Relaxed structures: In(101) on Mg-ended KMgF3(001) (cubic perovskite structure)

The metal film is strained to fit the substrate, and the learned potential PET-MAD placed it. DFT then relaxed the substrate's upper half and the film's two nearest planes, with the rest of the film rigid.

The strained film alone (32 In atoms), relaxed in r2SCAN+rVV10:
32
Lattice="3.9621 7.9243 0 -7.9243 3.9621 0 0 0 32.0445" pbc="T T F"
In -0.077 2.096 18.616
In -3.528 2.564 18.622
In -1.063 5.068 18.625
In -4.518 5.538 18.62
In 1.446 7.521 18.607
In -2.061 8.04 18.604
In -5.531 8.5 18.617
In -3.026 11.021 18.621
In -1.817 3.192 21.242
In -5.272 3.652 21.243
In 0.659 5.631 21.235
In -2.819 6.163 21.237
In -6.271 6.62 21.24
In 3.128 8.144 21.241
In -0.329 8.602 21.234
In -3.809 9.134 21.232
In -2.549 1.282 23.792
In -0.072 3.758 23.792
In -3.539 4.254 23.792
In -7.006 4.749 23.792
In 2.404 6.235 23.792
In -1.063 6.73 23.792
In -4.53 7.225 23.792
In -2.054 9.702 23.792
In -0.76 1.878 26.491
In -4.227 2.374 26.491
In 1.716 4.355 26.491
In -1.751 4.85 26.491
In -5.218 5.345 26.491
In 0.726 7.326 26.491
In -2.741 7.821 26.491
In -3.732 10.793 26.491

The substrate's slab alone (45 F, 15 K and 15 Mg atoms), relaxed in r2SCAN+rVV10:
75
Lattice="3.9621 7.9243 0 -7.9243 3.9621 0 0 0 32.0445" pbc="T T F"
F -1.981 1.981 5.5
F -5.943 5.943 5.5
F -1.981 5.943 5.5
F 1.981 5.943 5.5
F -1.981 9.905 5.5
K 0 0 5.567
K -3.962 3.962 5.567
K 0 3.962 5.567
K -3.962 7.924 5.567
K 0 7.924 5.567
F -3.962 1.981 7.494
Mg -1.981 1.981 7.466
F 0 1.981 7.494
F -5.943 3.962 7.494
F -1.981 3.962 7.494
F 1.981 3.962 7.494
Mg -5.943 5.943 7.466
F -3.962 5.943 7.494
Mg -1.981 5.943 7.466
F 0 5.943 7.494
Mg 1.981 5.943 7.466
F -1.981 7.924 7.494
F 1.981 7.924 7.494
F -3.962 9.905 7.494
Mg -1.981 9.905 7.466
K 0 0 9.465
F -1.981 1.981 9.465
K -3.962 3.962 9.465
K 0 3.962 9.465
F -5.943 5.943 9.465
F -1.981 5.943 9.465
F 1.981 5.943 9.465
K -3.962 7.924 9.465
K 0 7.924 9.465
F -1.981 9.905 9.465
Mg -1.981 1.981 11.44
Mg -5.943 5.943 11.44
Mg -1.981 5.943 11.44
Mg 1.981 5.943 11.44
Mg -1.981 9.905 11.44
F -3.962 1.981 11.456
F 0 1.981 11.456
F -5.943 3.962 11.456
F -1.981 3.962 11.456
F 1.981 3.962 11.456
F -3.962 5.943 11.456
F 0 5.943 11.456
F -1.981 7.924 11.456
F 1.981 7.924 11.456
F -3.962 9.905 11.456
F -1.981 1.981 13.423
F -5.943 5.943 13.423
F -1.981 5.943 13.423
F 1.981 5.943 13.423
F -1.981 9.905 13.423
K 0 0 13.481
K -3.962 3.962 13.481
K 0 3.962 13.481
K -3.962 7.924 13.481
K 0 7.924 13.481
Mg -1.981 1.981 15.359
Mg -5.943 5.943 15.359
Mg -1.981 5.943 15.359
Mg 1.981 5.943 15.359
Mg -1.981 9.905 15.359
F -3.962 1.981 15.472
F 0 1.981 15.472
F -5.943 3.962 15.472
F -1.981 3.962 15.472
F 1.981 3.962 15.472
F -3.962 5.943 15.472
F 0 5.943 15.472
F -1.981 7.924 15.472
F 1.981 7.924 15.472
F -3.962 9.905 15.472

The strained film alone (32 In atoms), relaxed in r2SCAN+rVV10:
32
Lattice="3.9621 7.9243 0 -7.9243 3.9621 0 0 0 32.0445" pbc="T T F"
In 0.009 2.158 17.932
In -3.458 2.653 17.932
In -0.982 5.13 17.932
In -4.449 5.625 17.932
In 1.494 7.606 17.932
In -1.973 8.101 17.932
In -5.439 8.596 17.932
In -2.963 11.073 17.932
In -1.723 3.238 20.599
In -5.19 3.733 20.599
In 0.753 5.714 20.599
In -2.714 6.209 20.599
In -6.181 6.704 20.599
In 3.23 8.19 20.599
In -0.237 8.685 20.599
In -3.704 9.181 20.599
In -2.417 1.356 23.166
In 0.059 3.832 23.166
In -3.408 4.328 23.166
In -6.875 4.823 23.166
In 2.535 6.309 23.166
In -0.932 6.804 23.166
In -4.399 7.299 23.166
In -1.922 9.775 23.166
In -0.629 1.952 25.866
In -4.096 2.447 25.866
In 1.848 4.429 25.866
In -1.619 4.924 25.866
In -5.086 5.419 25.866
In 0.857 7.4 25.866
In -2.61 7.895 25.866
In -3.6 10.867 25.866
